Relaxed structures: R-3m LiPb(11-20) on P-3m1 CaI2(0001)

8 cells of LiPb(11-20) on 8 of CaI2(0001), with [2-201] along [5-4-10]; the film is strained by +1.9% and −3.1% in the plane and +0.8% along its normal. The learned potential PET-MAD placed the film on the substrate, for up to three pairs of terminations. DFT then relaxed up to 6 Å on each side of the interface, with the rest of the substrate held and the rest of the film rigid, and the same atoms of each slab alone.

The interface (24 Ca, 48 I, 40 Li and 40 Pb atoms), relaxed in r2SCAN+rVV10:
152
Lattice="-2.2363 11.6202 0 -11.1816 -3.8734 0 0 0 44.8" pbc="T T F"
I -8.947 -2.585 6.875
I -11.184 1.289 6.875
I -6.711 1.289 6.875
I -2.238 1.289 6.875
I -8.947 5.162 6.875
I -4.475 5.162 6.875
I -6.711 9.035 6.875
I -2.238 9.035 6.875
Ca -8.949 -0.005 8.641
Ca -4.476 -0.005 8.641
Ca -11.185 3.868 8.641
Ca -6.713 3.868 8.641
Ca -2.24 3.868 8.641
Ca -8.949 7.742 8.641
Ca -4.476 7.742 8.641
Ca -2.24 11.615 8.641
I -11.182 -1.291 10.418
I -6.71 -1.291 10.418
I -8.946 2.583 10.418
I -4.473 2.583 10.418
I -11.182 6.456 10.418
I -6.71 6.456 10.418
I -2.237 6.456 10.418
I -4.473 10.33 10.418
I -8.945 -2.582 13.882
I -11.182 1.291 13.882
I -6.709 1.291 13.882
I -2.236 1.291 13.882
I -8.945 5.165 13.882
I -4.473 5.165 13.882
I -6.709 9.038 13.882
I -2.236 9.038 13.882
Ca -8.945 0 15.662
Ca -4.473 0 15.662
Ca 0 0 15.662
Ca -11.182 3.873 15.662
Ca -6.709 3.873 15.662
Ca -2.236 3.873 15.662
Ca -8.945 7.747 15.662
Ca -4.473 7.747 15.662
I -11.182 -1.291 17.441
I -6.709 -1.291 17.441
I -8.945 2.582 17.441
I -4.473 2.582 17.441
I -11.182 6.456 17.441
I -6.709 6.456 17.441
I -2.236 6.456 17.441
I -4.473 10.329 17.441
I -11.202 1.302 20.724
I -8.928 -2.586 20.759
I -6.66 1.336 20.809
I -2.267 1.276 20.804
I -8.897 5.211 20.795
I -4.489 5.188 20.823
I -2.277 9.044 20.771
I -6.692 9.069 20.849
Ca -11.171 -3.869 22.524
Ca -8.954 0.028 22.471
Ca -11.179 3.897 22.474
Ca -2.225 3.876 22.53
Ca -4.475 0.02 22.629
Ca -6.705 3.901 22.607
Ca -8.951 7.783 22.58
Ca -4.457 7.755 22.607
I -11.155 -1.288 24.251
I -6.776 -1.237 24.326
I -8.988 2.598 24.259
I -2.173 6.446 24.296
I -11.19 6.452 24.287
I -4.449 2.617 24.385
I -6.714 6.504 24.394
I -4.436 10.337 24.386
Li -6.552 7.164 27.691
Li -4.296 9.859 27.697
Li -10.444 -3.401 27.922
Li -8.17 -0.878 27.93
Li -5.409 1.366 27.869
Li -11.601 2.407 27.937
Li -3.194 4.029 27.906
Li -9.341 4.924 27.932
Pb -5.12 -1.564 27.988
Pb -2.317 1.165 27.992
Pb -8.479 2.053 28.046
Pb -6.285 4.253 28.016
Pb -12.435 5.272 27.999
Pb -3.501 6.979 28.009
Pb -9.59 7.882 27.96
Pb -11.296 -0.511 28.051
Pb -8.02 6.187 30.328
Pb -5.504 8.582 30.304
Pb -3.014 10.992 30.329
Pb -9.429 -2.051 30.42
Li -3.838 -0.123 30.443
Pb -6.898 0.354 30.394
Pb -4.393 2.77 30.378
Pb -10.556 3.769 30.424
Pb -1.896 5.203 30.383
Li -11.123 6.685 30.44
Li -10.005 0.876 30.494
Li -4.978 5.693 30.456
Li -1.342 2.3 30.61
Li -7.498 3.303 30.616
Li -2.466 8.124 30.603
Li -8.6 9.095 30.582
Li -10.583 -3.359 32.983
Pb -4.993 -1.423 32.983
Li -8.068 -0.938 32.983
Pb -11.143 -0.454 32.983
Pb -2.477 0.998 32.983
Li -5.552 1.482 32.983
Pb -8.627 1.967 32.983
Li -11.701 2.451 32.983
Li -3.036 3.903 32.983
Pb -6.111 4.387 32.983
Li -9.186 4.872 32.983
Pb -12.261 5.356 32.983
Pb -3.595 6.808 32.983
Li -6.67 7.293 32.983
Pb -9.745 7.777 32.983
Li -4.154 9.713 32.983
Li -3.742 -0.203 35.435
Li -9.892 0.766 35.435
Li -1.226 2.218 35.435
Li -7.376 3.187 35.435
Li -4.86 5.608 35.435
Li -11.01 6.576 35.435
Li -2.344 8.028 35.435
Li -8.494 8.997 35.435
Pb -9.335 -2.141 35.523
Pb -6.819 0.28 35.523
Pb -4.303 2.701 35.523
Pb -10.453 3.669 35.523
Pb -1.787 5.122 35.523
Pb -7.937 6.09 35.523
Pb -5.421 8.511 35.523
Pb -2.905 10.932 35.523
Li -10.584 -3.353 37.978
Pb -4.994 -1.416 37.97
Li -8.068 -0.933 37.978
Pb -11.144 -0.447 37.97
Pb -2.478 1.005 37.97
Li -5.552 1.488 37.978
Pb -8.628 1.973 37.97
Li -11.702 2.457 37.978
Li -3.036 3.909 37.978
Pb -6.112 4.394 37.97
Li -9.186 4.878 37.978
Pb -12.262 5.363 37.97
Pb -3.597 6.815 37.97
Li -6.67 7.298 37.978
Pb -9.746 7.784 37.97
Li -4.154 9.719 37.978

The strained slab of R-3m LiPb(11-20) alone (40 Li and 40 Pb atoms), relaxed in r2SCAN+rVV10:
80
Lattice="-2.2363 11.6202 0 -11.1816 -3.8734 0 0 0 23.04" pbc="T T F"
Li -10.694 -3.294 6.514
Pb -4.807 -1.306 6.532
Li -7.907 -1.03 6.474
Pb -10.961 -0.335 6.534
Li -5.658 1.544 6.52
Li -11.815 2.516 6.521
Li -2.881 3.806 6.479
Pb -5.93 4.504 6.533
Li -9.027 4.781 6.478
Pb -12.078 5.474 6.533
Li -6.78 7.355 6.518
Li -3.993 9.616 6.476
Pb -2.624 0.888 6.571
Pb -8.777 1.862 6.572
Pb -3.745 6.698 6.572
Pb -9.895 7.672 6.572
Pb -9.507 -2.012 8.961
Pb -6.982 0.429 8.985
Li -1.404 2.385 9.012
Pb -4.476 2.828 8.964
Li -7.555 3.359 9.012
Pb -10.624 3.798 8.962
Pb -1.95 5.268 8.985
Pb -8.099 6.24 8.987
Li -2.516 8.195 9.01
Pb -5.591 8.638 8.963
Li -8.67 9.168 9.01
Pb -3.068 11.079 8.984
Li -3.953 -0.039 9.144
Li -10.102 0.931 9.145
Li -5.071 5.77 9.146
Li -11.223 6.742 9.145
Li -10.615 -3.341 11.538
Pb -5.024 -1.404 11.538
Li -8.099 -0.92 11.538
Pb -11.174 -0.435 11.538
Pb -2.508 1.017 11.538
Li -5.583 1.501 11.538
Pb -8.658 1.985 11.538
Li -11.733 2.47 11.538
Li -3.067 3.922 11.538
Pb -6.142 4.406 11.538
Li -9.217 4.89 11.538
Pb -12.292 5.375 11.538
Pb -3.627 6.827 11.538
Li -6.701 7.311 11.538
Pb -9.776 7.795 11.538
Li -4.186 9.732 11.538
Li -3.773 -0.184 13.99
Li -9.923 0.784 13.99
Li -1.257 2.237 13.99
Li -7.407 3.205 13.99
Li -4.891 5.626 13.99
Li -11.041 6.595 13.99
Li -2.376 8.047 13.99
Li -8.525 9.015 13.99
Pb -9.366 -2.122 14.078
Pb -6.851 0.299 14.078
Pb -4.335 2.72 14.078
Pb -10.485 3.688 14.078
Pb -1.819 5.141 14.078
Pb -7.969 6.109 14.078
Pb -5.453 8.53 14.078
Pb -2.937 10.951 14.078
Li -10.615 -3.335 16.533
Pb -5.026 -1.397 16.525
Li -8.099 -0.914 16.533
Pb -11.176 -0.429 16.525
Pb -2.51 1.024 16.525
Li -5.584 1.507 16.533
Pb -8.66 1.992 16.525
Li -11.733 2.475 16.533
Li -3.068 3.928 16.533
Pb -6.144 4.413 16.525
Li -9.218 4.896 16.533
Pb -12.294 5.381 16.525
Pb -3.628 6.834 16.525
Li -6.702 7.317 16.533
Pb -9.778 7.802 16.525
Li -4.186 9.738 16.533
